Relaxed crystal structures

Cr2GaGe (Cmcm), relaxed in r2SCAN:
{"group": "Cmcm", "cell": {"a": 3.061, "b": 4.944, "c": 16.354}, "sites": [["Cr", "8f", 0, 0.3258, 0.1274], ["Ga", "4a", 0, 0, 0], ["Ge", "4c", 0, 0.6645, 0.25]]}

Cr2GaGe (P4/mmm), relaxed in r2SCAN:
{"group": "P4/mmm", "cell": {"a": 3.152, "c": 6.166}, "sites": [["Cr", "2h", 0.5, 0.5, 0.253], ["Ga", "1a", 0, 0, 0], ["Ge", "1b", 0, 0, 0.5]]}

Cr2GaGe (P21), relaxed in r2SCAN:
{"group": "P2_1", "cell": {"a": 4.925, "b": 4.917, "c": 4.939, "beta": 87.61}, "sites": [["Cr", "2a", 0.1607, 0.136, 0.8904], ["Cr", "2a", 0.3836, 0.8478, 0.3968], ["Ga", "2a", 0.8712, 0.8275, 0.599], ["Ge", "2a", 0.6781, 0.1437, 0.0914]]}

Cr2GaGe (P4/nmm), relaxed in r2SCAN:
{"group": "P4/nmm", "origin": 2, "cell": {"a": 3.994, "c": 15.701}, "sites": [["Cr", "2a", 0.75, 0.25, 0], ["Cr", "2c", 0.25, 0.25, 0.1091], ["Cr", "4f", 0.75, 0.25, 0.3869], ["Ga", "2c", 0.25, 0.25, 0.5002], ["Ga", "2c", 0.25, 0.25, 0.7338], ["Ge", "2c", 0.25, 0.25, 0.2756], ["Ge", "2c", 0.25, 0.25, 0.8935]]}

Cr2GaGe (Cmmm), relaxed in r2SCAN:
{"group": "Cmmm", "cell": {"a": 4.152, "b": 152.029, "c": 4.154}, "sites": [["Cr", "2a", 0, 0, 0], ["Cr", "2c", 0.5, 0, 0.5], ["Cr", "4i", 0, 0.0223, 0], ["Cr", "4j", 0, 0.4777, 0.5], ["Cr", "4i", 0, 0.0447, 0], ["Cr", "4j", 0, 0.4553, 0.5], ["Cr", "4i", 0, 0.0669, 0], ["Cr", "4j", 0, 0.4331, 0.5], ["Cr", "4i", 0, 0.0891, 0], ["Cr", "4j", 0, 0.4112, 0.5], ["Cr", "4i", 0, 0.1106, 0], ["Cr", "4j", 0, 0.3896, 0.5], ["Cr", "4j", 0, 0.12, 0.5], ["Cr", "4i", 0, 0.38, 0], ["Cr", "4i", 0, 0.1299, 0], ["Cr", "4j", 0, 0.37, 0.5], ["Cr", "4j", 0, 0.1398, 0.5], ["Cr", "4i", 0, 0.3602, 0], ["Cr", "4i", 0, 0.1494, 0], ["Cr", "4j", 0, 0.3501, 0.5], ["Cr", "4i", 0, 0.3398, 0], ["Ga", "4j", 0, 0.0112, 0.5], ["Ga", "4i", 0, 0.4888, 0], ["Ga", "4j", 0, 0.0335, 0.5], ["Ga", "4i", 0, 0.4665, 0], ["Ga", "4j", 0, 0.0558, 0.5], ["Ga", "4i", 0, 0.4442, 0], ["Ga", "4j", 0, 0.078, 0.5], ["Ga", "4i", 0, 0.422, 0], ["Ga", "4j", 0, 0.1, 0.5], ["Ga", "4i", 0, 0.4, 0], ["Ge", "4j", 0, 0.1608, 0.5], ["Ge", "4i", 0, 0.1721, 0], ["Ge", "4i", 0, 0.3183, 0], ["Ge", "4j", 0, 0.3092, 0.5], ["Ge", "4j", 0, 0.1999, 0.5], ["Ge", "4i", 0, 0.209, 0], ["Ge", "4i", 0, 0.2819, 0], ["Ge", "4j", 0, 0.2728, 0.5], ["Ge", "4j", 0, 0.2363, 0.5], ["Ge", "4i", 0, 0.2454, 0]]}

Cr2GaGe (I4/mcm), relaxed in r2SCAN:
{"group": "I4/mcm", "cell": {"a": 10.106, "c": 4.787}, "sites": [["Cr", "16k", 0.0734, 0.2313, 0], ["Ga", "4a", 0, 0, 0.25], ["Ga", "4b", 0, 0.5, 0.25], ["Ge", "8h", 0.1721, 0.6721, 0]]}

Cr2GaGe (Pmm2), relaxed in r2SCAN:
{"group": "Pmm2", "cell": {"a": 4.161, "b": 4.16, "c": 76.2}, "sites": [["Cr", "1a", 0, 0, 0.0001], ["Cr", "1d", 0.5, 0.5, 0], ["Cr", "1a", 0, 0, 0.0442], ["Cr", "1d", 0.5, 0.5, 0.0443], ["Cr", "1a", 0, 0, 0.0883], ["Cr", "1d", 0.5, 0.5, 0.0884], ["Cr", "1a", 0, 0, 0.1328], ["Cr", "1d", 0.5, 0.5, 0.1327], ["Cr", "1a", 0, 0, 0.1771], ["Cr", "1d", 0.5, 0.5, 0.1771], ["Cr", "1a", 0, 0, 0.2214], ["Cr", "1d", 0.5, 0.5, 0.2215], ["Cr", "1a", 0, 0, 0.2658], ["Cr", "1d", 0.5, 0.5, 0.2658], ["Cr", "1a", 0, 0, 0.3102], ["Cr", "1d", 0.5, 0.5, 0.3102], ["Cr", "1a", 0, 0, 0.3544], ["Cr", "1d", 0.5, 0.5, 0.3545], ["Cr", "1a", 0, 0, 0.398], ["Cr", "1d", 0.5, 0.5, 0.3985], ["Cr", "1a", 0, 0, 0.4404], ["Cr", "1d", 0.5, 0.5, 0.4408], ["Cr", "1b", 0, 0.5, 0.4592], ["Cr", "1c", 0.5, 0, 0.4593], ["Cr", "1a", 0, 0, 0.4789], ["Cr", "1d", 0.5, 0.5, 0.4788], ["Cr", "1b", 0, 0.5, 0.4982], ["Cr", "1c", 0.5, 0, 0.4982], ["Cr", "1a", 0, 0, 0.5177], ["Cr", "1d", 0.5, 0.5, 0.5176], ["Cr", "1b", 0, 0.5, 0.5371], ["Cr", "1c", 0.5, 0, 0.5371], ["Cr", "1a", 0, 0, 0.5566], ["Cr", "1d", 0.5, 0.5, 0.5564], ["Cr", "1b", 0, 0.5, 0.5759], ["Cr", "1c", 0.5, 0, 0.5761], ["Cr", "1a", 0, 0, 0.5958], ["Cr", "1d", 0.5, 0.5, 0.5955], ["Cr", "1b", 0, 0.5, 0.6145], ["Cr", "1c", 0.5, 0, 0.6149], ["Ga", "1b", 0, 0.5, 0.0223], ["Ga", "1c", 0.5, 0, 0.0216], ["Ga", "1b", 0, 0.5, 0.0663], ["Ga", "1c", 0.5, 0, 0.0662], ["Ga", "1b", 0, 0.5, 0.1106], ["Ga", "1c", 0.5, 0, 0.1106], ["Ga", "1b", 0, 0.5, 0.1549], ["Ga", "1c", 0.5, 0, 0.1549], ["Ga", "1b", 0, 0.5, 0.1993], ["Ga", "1c", 0.5, 0, 0.1993], ["Ga", "1b", 0, 0.5, 0.2436], ["Ga", "1c", 0.5, 0, 0.2436], ["Ga", "1b", 0, 0.5, 0.288], ["Ga", "1c", 0.5, 0, 0.288], ["Ga", "1b", 0, 0.5, 0.3323], ["Ga", "1c", 0.5, 0, 0.3323], ["Ga", "1b", 0, 0.5, 0.3765], ["Ga", "1c", 0.5, 0, 0.3765], ["Ga", "1b", 0, 0.5, 0.4202], ["Ga", "1c", 0.5, 0, 0.4202], ["Ge", "1a", 0, 0, 0.6343], ["Ge", "1c", 0.5, 0, 0.6526], ["Ge", "1d", 0.5, 0.5, 0.6704], ["Ge", "1b", 0, 0.5, 0.6886], ["Ge", "1a", 0, 0, 0.7068], ["Ge", "1c", 0.5, 0, 0.7249], ["Ge", "1d", 0.5, 0.5, 0.743], ["Ge", "1b", 0, 0.5, 0.7612], ["Ge", "1a", 0, 0, 0.7793], ["Ge", "1c", 0.5, 0, 0.7974], ["Ge", "1d", 0.5, 0.5, 0.8156], ["Ge", "1b", 0, 0.5, 0.8337], ["Ge", "1a", 0, 0, 0.8519], ["Ge", "1c", 0.5, 0, 0.87], ["Ge", "1d", 0.5, 0.5, 0.8881], ["Ge", "1b", 0, 0.5, 0.9063], ["Ge", "1a", 0, 0, 0.9245], ["Ge", "1c", 0.5, 0, 0.9426], ["Ge", "1d", 0.5, 0.5, 0.9607], ["Ge", "1b", 0, 0.5, 0.9793]]}

Cr2GaGe (I4/mmm), relaxed in r2SCAN:
{"group": "I4/mmm", "cell": {"a": 3.895, "c": 7.798}, "sites": [["Cr", "4d", 0, 0.5, 0.25], ["Ga", "2a", 0, 0, 0], ["Ge", "2b", 0, 0, 0.5]]}

Cr2GaGe (P21/m), relaxed in r2SCAN:
{"group": "P2_1/m", "cell": {"a": 6.092, "b": 3.055, "c": 6.866, "beta": 90.43}, "sites": [["Cr", "2e", 0.0032, 0.25, 0.1787], ["Cr", "2e", 0.5084, 0.25, 0.3132], ["Ga", "2e", 0.1721, 0.25, 0.5452], ["Ge", "2e", 0.6766, 0.25, 0.9479]]}

CrGaGe (P4/nmm), relaxed in r2SCAN:
{"group": "P4/nmm", "origin": 2, "cell": {"a": 4.065, "c": 5.804}, "sites": [["Cr", "2a", 0.75, 0.25, 0], ["Ga", "2c", 0.25, 0.25, 0.2967], ["Ge", "2c", 0.25, 0.25, 0.725]]}

Cr2GaGe (P4/nmm), relaxed in r2SCAN:
{"group": "P4/nmm", "origin": 2, "cell": {"a": 4.11, "c": 14.489}, "sites": [["Cr", "2a", 0.75, 0.25, 0], ["Cr", "4f", 0.75, 0.25, 0.3975], ["Cr", "2c", 0.25, 0.25, 0.5], ["Ga", "2c", 0.25, 0.25, 0.1173], ["Ga", "2c", 0.25, 0.25, 0.7181], ["Ge", "2c", 0.25, 0.25, 0.2885], ["Ge", "2c", 0.25, 0.25, 0.8905]]}

CrGe2 (P4/mmm), relaxed in r2SCAN:
{"group": "P4/mmm", "cell": {"a": 2.872, "c": 5.692}, "sites": [["Cr", "1a", 0, 0, 0], ["Ge", "2h", 0.5, 0.5, 0.2826]]}

Cr2GaGe (P4/nmm), relaxed in r2SCAN:
{"group": "P4/nmm", "origin": 2, "cell": {"a": 4.109, "c": 72.624}, "sites": [["Cr", "2a", 0.75, 0.25, 0], ["Cr", "4f", 0.75, 0.25, 0.0796], ["Cr", "4f", 0.75, 0.25, 0.1592], ["Cr", "4f", 0.75, 0.25, 0.2388], ["Cr", "4f", 0.75, 0.25, 0.3185], ["Cr", "4f", 0.75, 0.25, 0.3978], ["Cr", "4f", 0.75, 0.25, 0.4386], ["Cr", "4f", 0.75, 0.25, 0.4796], ["Cr", "2c", 0.25, 0.25, 0.4181], ["Cr", "2c", 0.25, 0.25, 0.4591], ["Cr", "2c", 0.25, 0.25, 0.5], ["Cr", "2c", 0.25, 0.25, 0.5409], ["Cr", "2c", 0.25, 0.25, 0.582], ["Ga", "2c", 0.25, 0.25, 0.0236], ["Ga", "2c", 0.25, 0.25, 0.1032], ["Ga", "2c", 0.25, 0.25, 0.1828], ["Ga", "2c", 0.25, 0.25, 0.2625], ["Ga", "2c", 0.25, 0.25, 0.3419], ["Ga", "2c", 0.25, 0.25, 0.6252], ["Ga", "2c", 0.25, 0.25, 0.705], ["Ga", "2c", 0.25, 0.25, 0.7848], ["Ga", "2c", 0.25, 0.25, 0.8643], ["Ga", "2c", 0.25, 0.25, 0.944], ["Ge", "2c", 0.25, 0.25, 0.0578], ["Ge", "2c", 0.25, 0.25, 0.1374], ["Ge", "2c", 0.25, 0.25, 0.217], ["Ge", "2c", 0.25, 0.25, 0.2967], ["Ge", "2c", 0.25, 0.25, 0.376], ["Ge", "2c", 0.25, 0.25, 0.6597], ["Ge", "2c", 0.25, 0.25, 0.7393], ["Ge", "2c", 0.25, 0.25, 0.819], ["Ge", "2c", 0.25, 0.25, 0.8986], ["Ge", "2c", 0.25, 0.25, 0.9782]]}

Cr2GaGe (P-4m2), relaxed in r2SCAN:
{"group": "P-4m2", "cell": {"a": 4.12, "c": 64.415}, "sites": [["Cr", "1a", 0, 0, 0], ["Cr", "1b", 0.5, 0.5, 0], ["Cr", "1c", 0.5, 0.5, 0.5], ["Cr", "1d", 0, 0, 0.5], ["Cr", "2e", 0, 0, 0.0479], ["Cr", "2e", 0, 0, 0.0942], ["Cr", "2e", 0, 0, 0.1415], ["Cr", "2e", 0, 0, 0.231], ["Cr", "2e", 0, 0, 0.3207], ["Cr", "2e", 0, 0, 0.4103], ["Cr", "2f", 0.5, 0.5, 0.0482], ["Cr", "2f", 0.5, 0.5, 0.1417], ["Cr", "2f", 0.5, 0.5, 0.231], ["Cr", "2f", 0.5, 0.5, 0.3207], ["Cr", "2f", 0.5, 0.5, 0.4103], ["Cr", "2g", 0, 0.5, 0.0237], ["Cr", "2g", 0, 0.5, 0.0701], ["Cr", "2g", 0, 0.5, 0.1186], ["Cr", "2g", 0, 0.5, 0.8816], ["Cr", "2g", 0, 0.5, 0.9303], ["Ga", "2g", 0, 0.5, 0.1674], ["Ga", "2g", 0, 0.5, 0.2575], ["Ga", "2g", 0, 0.5, 0.3473], ["Ga", "2g", 0, 0.5, 0.4369], ["Ga", "2g", 0, 0.5, 0.5265], ["Ga", "2g", 0, 0.5, 0.6162], ["Ga", "2g", 0, 0.5, 0.7059], ["Ga", "2g", 0, 0.5, 0.7955], ["Ga", "2g", 0, 0.5, 0.9762], ["Ge", "2f", 0.5, 0.5, 0.0946], ["Ge", "2g", 0, 0.5, 0.2064], ["Ge", "2g", 0, 0.5, 0.2961], ["Ge", "2g", 0, 0.5, 0.3858], ["Ge", "2g", 0, 0.5, 0.4755], ["Ge", "2g", 0, 0.5, 0.5651], ["Ge", "2g", 0, 0.5, 0.6548], ["Ge", "2g", 0, 0.5, 0.7444], ["Ge", "2g", 0, 0.5, 0.8338]]}

Cr2GaGe (P4/nmm), relaxed in r2SCAN:
{"group": "P4/nmm", "origin": 2, "cell": {"a": 4.129, "c": 70.69}, "sites": [["Cr", "2a", 0.75, 0.25, 0], ["Cr", "2b", 0.75, 0.25, 0.5], ["Cr", "2c", 0.25, 0.25, 0.0225], ["Cr", "2c", 0.25, 0.25, 0.1083], ["Cr", "2c", 0.25, 0.25, 0.8488], ["Cr", "2c", 0.25, 0.25, 0.9355], ["Cr", "4f", 0.75, 0.25, 0.0431], ["Cr", "4f", 0.75, 0.25, 0.0865], ["Cr", "4f", 0.75, 0.25, 0.1298], ["Cr", "4f", 0.75, 0.25, 0.1743], ["Cr", "4f", 0.75, 0.25, 0.2551], ["Cr", "4f", 0.75, 0.25, 0.3368], ["Cr", "4f", 0.75, 0.25, 0.4184], ["Ga", "2c", 0.25, 0.25, 0.0647], ["Ga", "2c", 0.25, 0.25, 0.1517], ["Ga", "2c", 0.25, 0.25, 0.2312], ["Ga", "2c", 0.25, 0.25, 0.3126], ["Ga", "2c", 0.25, 0.25, 0.3942], ["Ga", "2c", 0.25, 0.25, 0.4759], ["Ga", "2c", 0.25, 0.25, 0.5575], ["Ga", "2c", 0.25, 0.25, 0.6391], ["Ga", "2c", 0.25, 0.25, 0.7207], ["Ga", "2c", 0.25, 0.25, 0.8027], ["Ge", "2c", 0.25, 0.25, 0.1963], ["Ge", "2c", 0.25, 0.25, 0.2775], ["Ge", "2c", 0.25, 0.25, 0.3591], ["Ge", "2c", 0.25, 0.25, 0.4407], ["Ge", "2c", 0.25, 0.25, 0.5223], ["Ge", "2c", 0.25, 0.25, 0.6039], ["Ge", "2c", 0.25, 0.25, 0.6856], ["Ge", "2c", 0.25, 0.25, 0.7672], ["Ge", "2c", 0.25, 0.25, 0.8917], ["Ge", "2c", 0.25, 0.25, 0.9789]]}

Cr2GaGe (Cmcm), relaxed in r2SCAN:
{"group": "Cmcm", "cell": {"a": 4.18, "b": 14.004, "c": 4.18}, "sites": [["Cr", "4c", 0, 0.0505, 0.25], ["Cr", "4c", 0, 0.4502, 0.25], ["Ga", "4c", 0, 0.6633, 0.25], ["Ge", "4c", 0, 0.8425, 0.25]]}
